Relaxed point defects in KNa3Ga4Se6 (C2/m)

Each is one defect in a periodic cell, named by the atoms that it adds and removes. Nearby atoms may have rearranged, and its site needn't be the most stable one. Unless it was free, the lattice is the bulk crystal's, which may come from another functional.

Se in place of one Na atom (Ga16K4Na11Se25, charge -2, atomic moments summing to 0.6 μB), loosely relaxed in r2SCAN+rVV10:
56
Lattice="-5.7679 -5.9883 8.3342 -5.7679 5.9883 8.3342 -8.062 -5.9883 -8.329" pbc="T T T"
Se -8.403 -3.566 -3.52
Se -11.56 -8.143 -2.324
Se -11.582 -3.775 -2.146
Se -7.898 -6.393 -2.034
Se -8.185 -1.435 -1.662
Ga -7.166 -3.997 -1.506
Ga -3.492 -2.059 -1.246
Ga -10.482 -1.832 -1.11
K -10.397 -6.015 -0.007
Ga -7.044 -3.961 0.961
Ga -13.832 -8.027 1.123
Ga -13.916 -4.002 1.239
Ga -3.485 -2.028 1.187
Ga -10.52 -1.952 1.29
Se -12.516 -9.909 1.917
Se -5.752 -2.174 2.134
Se -12.867 -6.03 2.211
Se -9.198 -3.826 2.204
Se -2.441 -0.069 2.227
Se -9.459 0.011 2.327
Se -12.709 -2.17 2.364
Na -8.087 -5.991 4.082
Na -11.503 -4.146 4.113
Na -4.682 -4.078 4.08
Na -8.05 -1.919 4.128
Na -11.866 0.196 4.118
Na -11.768 -8.038 4.165
Na -14.994 -6.296 4.205
Na -14.978 -1.893 4.211
Na -8.157 1.865 4.196
Na -4.394 0.094 4.293
Se -13.823 -4.027 5.946
Se -10.398 -2.223 6.049
Se -6.7 0.01 6.033
Se -10.52 2.119 6.049
Se -7.038 3.826 6.017
Se -10.234 -6.041 6.05
Se -17.295 -5.904 6.063
Se -6.992 -3.898 6.071
Ga -16.01 -4.025 6.992
Ga -5.722 -2.02 7.048
Ga -9.228 -4.053 7.12
Ga -5.743 2.047 7.129
Ga -12.587 -2.293 7.157
K -9.252 0.051 8.21
K -5.834 5.863 8.302
K -12.474 -5.633 8.612
Ga -16.041 -4.001 9.407
Ga -9.199 -4.042 9.573
Ga -12.608 -2.144 9.581
Se -8.025 -2.071 10.361
Se -11.748 0.016 10.401
Se -14.87 -2.169 10.548
Se -8.06 2.09 10.615
Se -11.305 -3.805 10.866
Na -10.231 -1.834 12.511

Se in place of one Ga atom (Ga15K4Na12Se25, charge +1), relaxed in r2SCAN+rVV10:
56
Lattice="-5.7679 -5.9883 8.3342 -5.7679 5.9883 8.3342 -8.062 -5.9883 -8.329" pbc="T T T"
Na -9.233 -4.134 -4.19
Se -8.151 -2.135 -2.355
Se -11.609 -3.836 -2.267
Se -4.73 -3.818 -2.3
Se -7.89 -5.98 -2.236
Se -11.6 -8.106 -2.049
Ga -3.471 -1.992 -1.26
Ga -6.926 -3.948 -1.228
Ga -10.335 -2.001 -1.236
K -10.271 -5.889 0.013
Ga -6.941 -3.945 1.213
Ga -13.839 -3.734 1.2
Ga -10.33 -2.003 1.211
Ga -3.482 -2.002 1.19
Se -13.745 -8.088 1.497
Se -12.622 -10.406 2.044
Se -12.744 -5.651 2.143
Se -9.224 -8.171 2.226
Se -2.482 -0.01 2.246
Se -9.123 -3.83 2.317
Se -5.68 -2.112 2.26
Se -12.546 -1.959 2.277
Se -9.237 -0.069 2.261
Na -11.591 -7.954 4.02
Na -8.129 -6.036 4.09
Na -14.919 -5.904 4.12
Na -8.131 1.836 4.13
Na -11.512 -3.977 4.193
Na -4.613 -4.039 4.216
Na -14.954 -1.848 4.181
Na -4.63 -0.017 4.245
Na -8.029 -1.926 4.26
Na -11.415 -0.029 4.259
Se -7.089 3.782 5.896
Se -17.113 -5.998 6.047
Se -10.238 -5.995 6.007
Se -13.906 -3.826 6.046
Se -10.436 -2.098 6.137
Se -6.984 -3.861 6.24
Se -6.759 -0.018 6.326
Ga -16.085 -4.054 7.135
Ga -9.295 -4.018 7.093
Ga -12.686 -1.999 7.137
Ga -5.753 2.121 7.117
Ga -5.753 -2.029 7.195
K -5.888 5.722 8.162
K -12.648 -5.977 8.287
K -9.324 0.136 8.351
Ga -16.077 -4.134 9.536
Ga -9.327 -4.114 9.491
Ga -12.729 -2.01 9.563
Se -8.071 -2.15 10.429
Se -11.726 0.014 10.573
Se -7.978 2.203 10.607
Se -11.434 -3.801 10.667
Na -10.43 -1.837 12.559

Se in place of one Ga atom (Ga15K4Na12Se25, charge -1), relaxed in r2SCAN+rVV10:
56
Lattice="-5.7679 -5.9883 8.3342 -5.7679 5.9883 8.3342 -8.062 -5.9883 -8.329" pbc="T T T"
Na -9.161 -3.991 -4.403
Se -11.565 -8.198 -2.321
Se -4.746 -3.809 -2.278
Se -8.159 -2.147 -2.341
Se -7.938 -5.974 -2.236
Se -11.608 -3.879 -2.211
Ga -6.958 -3.967 -1.223
Ga -10.362 -2.011 -1.238
Ga -3.483 -1.97 -1.242
K -10.397 -6.089 0.023
Ga -6.988 -3.975 1.211
Ga -10.361 -1.993 1.214
Ga -3.505 -1.967 1.206
Se -12.931 -8.057 1.299
Ga -13.842 -3.684 1.259
Se -12.589 -10.498 1.946
Se -12.708 -5.485 2.228
Se -5.72 -2.142 2.247
Se -9.176 -0.107 2.223
Se -2.537 0.027 2.235
Se -9.252 -8.215 2.295
Se -9.176 -3.87 2.287
Se -12.578 -1.836 2.272
Na -15.003 -6.064 3.927
Na -11.614 -7.815 4.045
Na -8.135 -6.023 4.119
Na -4.644 -4.135 4.145
Na -11.509 -3.895 4.215
Na -14.979 -1.824 4.165
Na -4.637 0.002 4.237
Na -8.144 1.778 4.173
Na -8.033 -1.941 4.266
Na -11.417 0.021 4.251
Se -7.108 3.757 5.901
Se -17.11 -6.009 6.043
Se -13.876 -3.846 6.015
Se -10.187 -5.923 6.063
Se -10.457 -2.051 6.168
Se -6.977 -3.777 6.288
Se -6.676 -0.034 6.37
Ga -16.072 -4.032 7.089
Ga -12.724 -1.998 7.147
Ga -5.749 2.122 7.173
Ga -9.267 -3.932 7.253
Ga -5.576 -2.031 7.283
K -5.965 5.74 8.115
K -12.647 -6.027 8.231
K -9.217 0.04 8.446
Ga -16.085 -4.164 9.518
Ga -12.792 -2.069 9.588
Ga -9.358 -3.884 9.677
Se -11.649 -3.97 10.605
Se -11.778 -0.013 10.561
Se -8.011 2.241 10.607
Se -8.286 -2.083 10.686
Na -10.442 -1.978 12.469

Se in place of one Ga atom (Ga15K4Na12Se25, charge -3), loosely relaxed in r2SCAN+rVV10:
56
Lattice="-5.7679 -5.9883 8.3342 -5.7679 5.9883 8.3342 -8.062 -5.9883 -8.329" pbc="T T T"
Se -6.716 -4.1 -5.693
Na -9.184 -4.038 -4.257
Se -11.545 -8.215 -2.599
Se -8.155 -2.175 -2.267
Se -7.989 -5.987 -2.17
Se -11.607 -3.953 -2.162
Ga -6.914 -4.002 -1.202
Ga -10.384 -2.049 -1.226
Ga -3.438 -1.99 -1.133
K -6.899 -0.128 -0.076
K -13.812 -11.47 0.026
K -10.768 -6.235 0.098
Se -13.793 -7.567 0.449
Ga -6.952 -4.007 1.222
Ga -10.413 -1.985 1.181
Ga -3.43 -2.033 1.27
Ga -13.69 -4.143 1.357
Se -12.675 -1.941 2.067
Se -9.273 -0.025 2.115
Se -9.201 -3.893 2.189
Se -2.427 0.028 2.179
Se -9.194 -8.111 2.272
Se -5.672 -2.185 2.284
Se -12.574 -5.626 2.806
Na -4.527 -4.279 4.042
Na -8.126 -1.87 4.018
Na -14.982 -6.101 4.093
Na -8.169 -6.008 4.105
Na -14.875 -1.883 4.106
Na -4.514 0.117 4.053
Na -8.168 1.993 4.144
Na -11.602 -7.897 4.157
Na -11.428 -0.063 4.245
Na -11.461 -3.715 4.282
Se -6.776 0.13 5.696
Se -7.096 -3.861 5.801
Se -17.121 -5.999 6.113
Se -10.174 -5.943 6.192
Se -13.944 -3.839 6.187
Se -10.429 -2.007 6.219
Se -10.417 2.123 6.183
Se -6.963 3.875 6.261
Ga -5.77 -1.947 6.599
Ga -16.214 -3.928 7.174
Ga -9.135 -3.913 7.199
Ga -12.724 -1.967 7.175
Ga -5.774 1.844 7.222
K -8.787 -0.174 8.444
Ga -12.745 -2.025 9.57
Ga -16.336 -4.003 9.656
Ga -9.226 -3.811 9.668
Se -11.596 -3.984 10.445
Se -11.7 -0.029 10.554
Se -7.935 2.132 10.627
Se -8.429 -2.113 11.047
Na -10.649 -2.072 12.642

Se in place of one Ga atom (Ga15K4Na12Se25, charge -5), loosely relaxed in r2SCAN+rVV10:
56
Lattice="-5.7679 -5.9883 8.3342 -5.7679 5.9883 8.3342 -8.062 -5.9883 -8.329" pbc="T T T"
Na -9.221 -3.919 -4.308
Se -11.521 -8.184 -2.601
Se -11.582 -3.976 -2.185
Se -8.101 -2.15 -2.195
Se -8.208 -5.955 -2.14
Ga -6.921 -4.082 -1.215
Ga -3.598 -2.183 -1.176
Ga -10.37 -2.065 -1.231
K -6.78 -0.056 -0.022
K -10.823 -6.284 0.1
Se -13.916 -7.619 0.43
Ga -6.964 -3.996 1.215
Ga -10.445 -2.017 1.171
Ga -3.344 -2.134 1.262
Ga -13.693 -4.343 1.364
Se -12.701 -2.037 2.033
Se -9.29 -0.022 2.05
Se -2.454 0.041 2.102
Se -9.22 -3.906 2.172
Se -9.168 -8.104 2.275
Se -5.683 -2.21 2.281
Se -12.52 -10.024 2.579
Se -12.443 -5.706 2.841
Na -4.533 0.115 3.944
Na -14.924 -1.855 4.009
Na -8.153 -1.882 4.012
Na -4.495 -4.303 4.05
Na -11.601 -0.094 4.063
Na -8.121 1.959 4.09
Na -8.192 -6.005 4.156
Na -11.517 -7.97 4.28
Na -14.807 -5.977 4.289
Na -11.406 -3.804 4.42
Se -6.739 0.108 5.66
Se -7.054 -3.86 5.765
Se -10.532 -1.715 6.054
Se -10.474 1.788 6.116
Se -17.113 -5.973 6.19
Se -13.921 -3.802 6.217
Se -10.113 -5.992 6.263
Se -7.001 3.774 6.295
Ga -5.774 -1.977 6.559
Ga -12.724 -1.845 7.127
Ga -16.206 -3.893 7.187
Ga -9.265 -3.77 7.177
Ga -5.752 1.821 7.214
K -5.827 -5.533 8.337
K -8.832 -0.182 8.437
Ga -12.705 -2.002 9.542
Ga -16.327 -3.967 9.653
Ga -8.913 -3.527 9.706
Se -11.484 -3.863 10.445
Se -11.747 0 10.591
Se -7.869 1.956 10.697
Se -8.419 -1.772 11.269
Na -10.701 -2.069 12.691

Se in place of one Ga atom (Ga15K4Na12Se25, charge -2, atomic moments summing to 0.6 μB), loosely relaxed in r2SCAN+rVV10:
56
Lattice="-5.7679 -5.9883 8.3342 -5.7679 5.9883 8.3342 -8.062 -5.9883 -8.329" pbc="T T T"
Na -9.144 -4.059 -4.266
Se -11.594 -8.175 -2.41
Se -8.149 -2.165 -2.276
Se -7.957 -5.986 -2.184
Se -11.612 -3.908 -2.213
Ga -6.905 -3.988 -1.209
Ga -10.372 -2.039 -1.223
Ga -3.442 -1.992 -1.156
K -6.882 -0.094 -0.072
K -13.786 -11.605 0.046
K -10.589 -6.131 0.034
Se -14.096 -7.55 0.668
Ga -6.938 -3.989 1.217
Ga -10.387 -1.994 1.196
Ga -13.726 -4.051 1.306
Ga -3.429 -2.034 1.255
Se -12.643 -1.965 2.127
Se -9.231 -0.054 2.147
Se -9.182 -8.112 2.247
Se -9.172 -3.894 2.212
Se -2.44 0.009 2.196
Se -5.662 -2.17 2.281
Se -12.462 -10.076 2.591
Se -12.569 -5.704 2.565
Na -11.578 -7.905 4.148
Na -14.942 -6.078 4.083
Na -8.134 -6.008 4.118
Na -4.553 -4.2 4.1
Na -14.921 -1.866 4.142
Na -8.107 -1.893 4.07
Na -4.54 0.067 4.081
Na -8.152 1.987 4.145
Na -11.492 -3.846 4.247
Na -11.419 -0.064 4.228
Se -6.774 0.132 5.777
Se -7.072 -3.845 5.921
Se -17.107 -6.003 6.085
Se -10.192 -5.965 6.136
Se -13.949 -3.843 6.14
Se -10.444 -2.061 6.17
Se -10.417 2.124 6.157
Se -6.973 3.903 6.2
Ga -5.819 -1.916 6.747
Ga -16.186 -3.982 7.201
Ga -9.193 -3.951 7.185
Ga -12.712 -1.987 7.16
Ga -5.775 1.944 7.173
K -8.984 -0.066 8.409
Ga -9.281 -3.902 9.639
Ga -12.731 -2.027 9.566
Ga -16.272 -4.049 9.67
Se -11.597 -3.97 10.511
Se -11.69 -0.016 10.554
Se -7.938 2.138 10.638
Se -8.361 -2.159 10.918
Na -10.589 -1.999 12.587

One interstitial Na atom (Ga36K9Na28Se54, charge +1), relaxed in r2SCAN+rVV10:
127
Lattice="-2.3104 11.9767 8.3329 4.6046 -11.9767 8.3303 12.6828 5.9883 -8.3368" pbc="T T T"
Se 10.225 5.989 -6.106
Na 11.531 4.094 -4.186
Na 11.54 7.898 -4.198
Se 9.353 -0.006 -2.26
Se 5.686 2.114 -2.274
Se 12.606 2.134 -2.269
Se 9.134 3.842 -2.293
Se 12.839 5.991 -2.264
Se 9.14 8.12 -2.29
Ga 10.355 -1.988 -1.189
Ga 3.464 2.007 -1.223
Ga 10.372 1.993 -1.246
Ga 6.913 3.968 -1.239
Ga 13.86 3.989 -1.244
Ga 6.921 7.993 -1.233
Ga 10.373 9.969 -1.237
Ga 10.412 13.939 -1.197
K 10.368 5.977 -0.161
K 0.009 0.002 0.016
K 6.898 -0.034 -0.025
K 13.847 0.033 0.008
K 3.458 6 0.007
Ga 13.808 -3.995 1.199
Ga 3.444 -2.009 1.216
Ga 10.351 -2.02 1.232
Ga 10.341 1.938 1.175
Ga 3.453 2.003 1.206
Ga 6.895 3.939 1.188
Ga 13.887 3.975 1.181
Ga 6.9 8.024 1.197
Ga 10.34 10.026 1.187
Ga 10.374 13.992 1.224
Se 15.052 -2.13 2.219
Se 4.468 -0.002 2.223
Se 11.377 -0.02 2.233
Se 8.121 2.079 2.221
Se 11.662 3.733 2.225
Se 11.663 8.234 2.241
Se 8.123 9.88 2.241
Se 4.469 11.97 2.247
Se 8.13 14.117 2.222
Se 4.664 -3.862 2.279
Se 11.591 -3.876 2.255
Se 1.224 -2.119 2.27
Se 8.126 -2.135 2.266
Se 1.237 2.134 2.265
Se 15.082 2.128 2.256
Se 4.69 3.86 2.253
Se 1.02 5.996 2.259
Se 7.874 5.977 2.253
Se 4.695 8.114 2.261
Se 11.368 11.988 2.256
Na 10.492 5.98 3.081
Na 12.664 -5.997 4.147
Na 12.677 -1.903 4.14
Na 2.313 -0.006 4.148
Na 5.752 13.875 4.135
Na 9.226 -7.878 4.157
Na 5.776 -5.972 4.168
Na 2.313 -4.075 4.179
Na 9.209 -4.098 4.167
Na 5.766 -1.891 4.157
Na 9.209 -0.04 4.15
Na 12.682 1.849 4.192
Na 5.72 1.881 4.164
Na 2.309 4.102 4.163
Na 5.725 5.98 4.205
Na 2.295 7.876 4.169
Na 5.715 10.082 4.19
Na 12.702 10.13 4.198
Na 9.207 12.018 4.168
Na 8.951 3.819 4.322
Na 8.96 8.149 4.335
Na 13.132 5.999 4.464
Se 10.57 5.997 5.953
Se 6.86 -8.096 6.066
Se 3.615 -5.964 6.103
Se 10.512 -5.993 6.089
Se 6.845 -3.859 6.064
Se 3.401 -2.11 6.063
Se 10.297 -2.13 6.061
Se 7.055 -0.009 6.081
Se 13.973 -0.008 6.08
Se 3.38 2.122 6.054
Se 10.285 2.081 6.105
Se 6.79 3.843 6.125
Se 13.758 3.806 6.106
Se -0.08 3.858 6.073
Se 3.566 5.985 6.106
Se -0.071 8.1 6.07
Se 6.784 8.122 6.13
Se 13.767 8.178 6.119
Se 3.351 9.846 6.062
Se 10.29 9.906 6.115
Ga 4.658 -7.937 7.139
Ga 4.629 -3.962 7.118
Ga 8.073 -2.012 7.112
Ga 1.166 2.007 7.098
Ga 8.044 1.976 7.144
Ga 4.555 3.979 7.141
Ga 11.508 3.967 7.093
Ga 4.545 7.997 7.142
Ga 11.515 8.021 7.099
Ga 1.135 9.971 7.118
K 4.622 0.009 8.329
K 11.514 -0.011 8.323
K 8.106 5.988 8.299
K 1.133 5.986 8.353
Ga 4.622 -3.981 9.546
Ga 8.067 -2.006 9.542
Ga 1.201 2.02 9.525
Ga 11.493 4.001 9.527
Ga 4.619 -7.982 9.559
Ga 8.054 1.995 9.566
Ga 4.598 3.99 9.563
Ga 4.571 7.99 9.565
Se 5.849 -2.124 10.588
Se 2.174 0.002 10.56
Se 5.831 2.133 10.6
Se 2.381 3.871 10.61
Se 9.277 3.87 10.581
Se 5.629 5.995 10.555
Na 3.451 -5.999 12.485
Na 3.509 -1.927 12.478
Na 6.895 -0.006 12.488
Na 3.501 1.931 12.497
Se 4.728 0.002 14.418

One Na vacancy (Ga36K9Na26Se54, charge -1), relaxed in r2SCAN+rVV10:
125
Lattice="-2.3104 11.9767 8.3329 4.6046 -11.9767 8.3303 12.6828 5.9883 -8.3368" pbc="T T T"
Se 10.239 5.99 -6.096
Na 11.539 4.101 -4.174
Na 8.085 6.007 -4.163
Na 11.525 7.947 -4.17
Se 5.685 2.127 -2.264
Se 12.601 2.131 -2.262
Se 9.145 3.863 -2.262
Se 12.813 5.999 -2.253
Se 9.366 -0.002 -2.232
Se 9.157 8.114 -2.247
Se 9.354 11.977 -2.206
Ga 10.382 -2.015 -1.215
Ga 3.458 1.999 -1.215
Ga 10.383 2.011 -1.215
Ga 6.921 3.977 -1.217
Ga 13.83 4.004 -1.222
Ga 6.933 8.003 -1.219
Ga 10.404 10.003 -1.237
Ga 10.403 13.952 -1.238
K 0 0 0
K 6.899 -0.011 -0.01
K 13.85 0.003 0.005
K 10.392 5.989 0.004
K 6.916 11.976 0.001
Ga 13.855 -3.956 1.208
Ga 3.453 -1.997 1.212
Ga 10.371 -2.009 1.217
Ga 3.441 2.018 1.219
Ga 10.375 2.01 1.216
Ga 6.892 3.976 1.215
Ga 13.861 3.954 1.207
Ga 6.903 8.001 1.214
Ga 10.38 9.961 1.194
Ga 10.38 13.986 1.194
Se 4.465 0.012 2.243
Se 11.379 -0.001 2.232
Se 8.139 2.124 2.249
Se 1.019 5.989 2.201
Se 7.917 5.984 2.23
Se 4.459 11.977 2.238
Se 11.378 11.974 2.242
Se 4.689 -3.86 2.259
Se 11.616 -3.845 2.264
Se 1.233 -2.123 2.268
Se 8.141 -2.122 2.257
Se 15.043 -2.119 2.252
Se 1.22 2.131 2.251
Se 15.045 2.117 2.256
Se 4.677 3.869 2.27
Se 11.617 3.85 2.258
Se 4.683 8.117 2.265
Se 11.608 8.111 2.269
Se 8.15 9.843 2.258
Se 8.15 14.114 2.255
Na 9.229 4.087 4.15
Na 9.218 -7.882 4.159
Na 5.762 -5.99 4.167
Na 2.297 -4.096 4.168
Na 9.215 -4.093 4.163
Na 5.756 -1.891 4.162
Na 12.774 -1.852 4.161
Na 2.294 0.003 4.163
Na 9.226 0.002 4.162
Na 5.748 1.901 4.176
Na 12.764 1.856 4.155
Na 2.213 4.133 4.172
Na 5.753 5.986 4.163
Na 12.684 5.985 4.162
Na 2.213 7.848 4.155
Na 9.222 7.88 4.164
Na 5.763 10.081 4.163
Na 12.681 10.084 4.158
Na 9.216 11.979 4.159
Na 5.761 13.871 4.167
Se 6.829 -8.125 6.07
Se 3.601 -5.986 6.083
Se 10.52 -5.989 6.088
Se 6.828 -3.854 6.069
Se 3.371 -2.123 6.057
Se 10.297 -2.128 6.058
Se 7.062 0.005 6.095
Se 3.361 2.138 6.067
Se 10.301 2.12 6.056
Se -0.067 3.872 6.071
Se 6.838 3.865 6.076
Se 13.759 3.857 6.074
Se 3.599 5.99 6.092
Se 10.514 5.977 6.082
Se -0.063 8.108 6.07
Se 6.837 8.111 6.069
Se 13.745 8.111 6.057
Se 3.363 9.835 6.062
Se 10.29 9.849 6.067
Ga 4.598 -7.998 7.13
Ga 4.598 -3.973 7.132
Ga 8.078 -2.012 7.111
Ga 1.118 2.034 7.12
Ga 8.086 2.013 7.111
Ga 4.602 3.98 7.109
Ga 11.537 3.971 7.107
Ga 4.606 7.997 7.108
Ga 11.525 7.985 7.113
Ga 1.124 9.943 7.117
K 8.062 -5.987 8.325
K 4.586 0 8.321
K 1.13 5.987 8.321
K 8.08 5.999 8.336
Ga 8.045 -2.014 9.543
Ga 1.148 1.985 9.548
Ga 8.057 2.011 9.543
Ga 4.595 3.977 9.54
Ga 11.521 3.99 9.541
Ga 4.596 8.003 9.54
Ga 4.577 -7.963 9.563
Ga 4.574 -4.014 9.563
Se 5.821 -2.123 10.57
Se 2.166 -0.01 10.579
Se 5.833 2.125 10.588
Se 2.377 3.858 10.588
Se 9.293 3.862 10.589
Se 5.612 5.991 10.558
Na 3.453 -1.956 12.497
Na 6.893 -0.018 12.489
Na 3.439 1.887 12.5
Se 4.739 -0.002 14.422

Na in place of one Ga atom (Ga35K9Na28Se54, charge -2), relaxed in r2SCAN+rVV10:
126
Lattice="-2.3104 11.9767 8.3329 4.6046 -11.9767 8.3303 12.6828 5.9883 -8.3368" pbc="T T T"
Na 11.554 4.128 -4.208
Na 11.522 7.913 -4.243
Se 9.375 0.017 -2.3
Se 12.604 2.128 -2.275
Se 9.149 3.887 -2.306
Se 12.819 5.995 -2.267
Se 9.124 8.097 -2.254
Se 5.724 2.112 -2.246
Ga 10.38 -1.991 -1.251
Ga 10.373 2.026 -1.255
Ga 10.353 9.986 -1.268
Ga 3.448 2.07 -1.237
Ga 6.929 3.991 -1.239
Ga 13.831 3.996 -1.24
Ga 6.904 7.993 -1.222
Ga 10.366 14.007 -1.245
K 13.959 -0.06 -0.017
K 6.994 0.025 -0.036
K 10.369 5.977 -0.024
Ga 13.774 -3.895 1.224
Ga 3.476 -1.989 1.186
Ga 10.34 -2.016 1.181
Ga 3.395 1.948 1.228
Ga 10.349 2.004 1.179
Ga 6.897 4.002 1.191
Ga 13.826 3.975 1.185
Ga 6.885 8.025 1.201
Ga 10.348 9.992 1.16
Ga 10.373 14.008 1.179
Se 14.802 -5.969 2.201
Se 11.463 -3.952 2.154
Se 4.679 -3.88 2.204
Se 1.226 -2.098 2.202
Se 8.122 -2.103 2.243
Se 4.601 -0.041 2.153
Se 11.373 0.005 2.178
Se 8.141 2.156 2.247
Se 15.08 2.161 2.233
Se 4.686 3.853 2.215
Se 11.592 3.858 2.226
Se 7.914 6.017 2.217
Se 4.658 8.13 2.214
Se 11.582 8.138 2.196
Se 8.139 9.87 2.241
Se 11.375 11.988 2.191
Se 8.149 14.121 2.239
Se 14.752 -2.105 2.441
Se 1.145 6.239 2.422
Se 1.367 1.887 2.46
Na 9.235 -7.915 4.134
Na 5.768 -5.989 4.139
Na 12.643 -5.95 4.122
Na 2.315 -4.037 4.127
Na 5.746 -1.919 4.136
Na 9.216 0.012 4.122
Na 5.731 1.888 4.111
Na 12.712 1.906 4.11
Na 2.295 4.109 4.092
Na 9.226 4.108 4.147
Na 5.718 5.99 4.104
Na 12.639 6.001 4.135
Na 9.241 7.896 4.142
Na 5.749 10.08 4.128
Na 12.672 10.123 4.122
Na 9.242 11.986 4.144
Na 5.754 13.895 4.136
Na 9.18 -4.086 4.157
Na 12.549 -1.967 4.15
Na 2.405 -0.058 4.173
Na 2.299 8.042 4.169
Se 6.912 -8.145 5.865
Se 3.583 -5.901 5.929
Se 13.668 8.086 5.869
Se 13.961 0.025 6.047
Se 10.304 2.124 6.029
Se 3.38 2.176 6.048
Se -0.098 3.87 6.045
Se 6.825 3.851 6.005
Se 6.83 8.132 6.024
Se 10.283 9.856 6.048
Se 10.486 -5.982 6.093
Se 6.827 -3.841 6.056
Se 3.387 -2.084 6.091
Se 10.283 -2.116 6.058
Se 7.052 0.011 6.05
Se 13.75 3.897 6.059
Se 3.599 6.015 6.07
Se 10.466 5.983 6.095
Se -0.092 8.139 6.055
Se 3.386 9.904 6.074
Ga 4.625 -8.005 7.145
Ga 4.577 -4.013 7.108
Ga 8.052 -2 7.096
Ga 1.147 2.018 7.071
Ga 8.076 2.014 7.066
Ga 4.617 4.013 7.092
Ga 11.519 3.994 7.088
Ga 4.614 8.022 7.082
Ga 11.568 7.996 7.093
Ga 1.13 10.002 7.098
K 4.596 -11.782 8.309
K 7.91 -6.069 8.304
K 11.537 0.018 8.3
K 4.574 0.07 8.276
K 8.003 5.947 8.263
K 1.133 6 8.28
Ga 8.038 -1.964 9.523
Ga 1.133 2.018 9.499
Ga 8.059 2.021 9.497
Ga 4.608 4.008 9.518
Ga 11.521 4.002 9.517
Ga 4.599 8.019 9.512
Ga 4.682 -3.964 9.57
Na 4.588 -7.99 9.848
Se 5.807 -1.952 10.511
Se 2.131 0.014 10.532
Se 9.093 0.032 10.532
Se 5.837 2.138 10.531
Se 2.372 3.875 10.531
Se 5.608 6.011 10.543
Se 9.283 3.871 10.551
Na 3.446 -5.981 12.436
Na 3.458 -1.874 12.479
Na 6.909 0.057 12.473
Na 3.417 1.891 12.455
Se 4.75 0.02 14.395
